Relaxed crystal structures

GdGeSbO6 (P312), relaxed in r2SCAN:
{"group": "P312", "cell": {"a": 5.092, "c": 4.984}, "sites": [["Gd", "1a", 0, 0, 0], ["Ge", "1d", "1/3", "2/3", 0.5], ["Sb", "1f", "2/3", "1/3", 0.5], ["O", "6l", 0.0118, 0.3726, 0.2847]]}

Mg2NiGeO5 (Cm), relaxed in r2SCAN:
{"group": "Cm", "cell": {"a": 9.393, "b": 4.047, "c": 6.777, "beta": 136.45}, "sites": [["Ge", "2a", 0.2, 0, 0.8], ["Mg", "2a", 0.3896, 0, 0.6101], ["Mg", "2a", 0.5919, 0, 0.3768], ["Ni", "2a", 0.7777, 0, 0.1753], ["O", "2a", 0.8975, 0, 0.5678], ["O", "2a", 0.2863, 0, 0.1474], ["O", "2a", 0.4684, 0, 0.9799], ["O", "2a", 0.1045, 0, 0.4436], ["O", "2a", 0.6703, 0, 0.7772]]}

Zn2NiGeO5 (Cm), relaxed in r2SCAN:
{"group": "Cm", "cell": {"a": 10.05, "b": 2.89, "c": 7.408, "beta": 121.54}, "sites": [["Ge", "2a", 0.2, 0, 0.8], ["Ni", "2a", 0.3919, 0, 0.5977], ["Zn", "2a", 0.5575, 0, 0.3472], ["Zn", "2a", 0.744, 0, 0.1746], ["O", "2a", 0.1905, 0, 0.3207], ["O", "2a", 0.3472, 0, 0.088], ["O", "2a", 0.5989, 0, 0.8561], ["O", "2a", 0.7801, 0, 0.7101], ["O", "2a", 1.0042, 0, 0.5199]]}
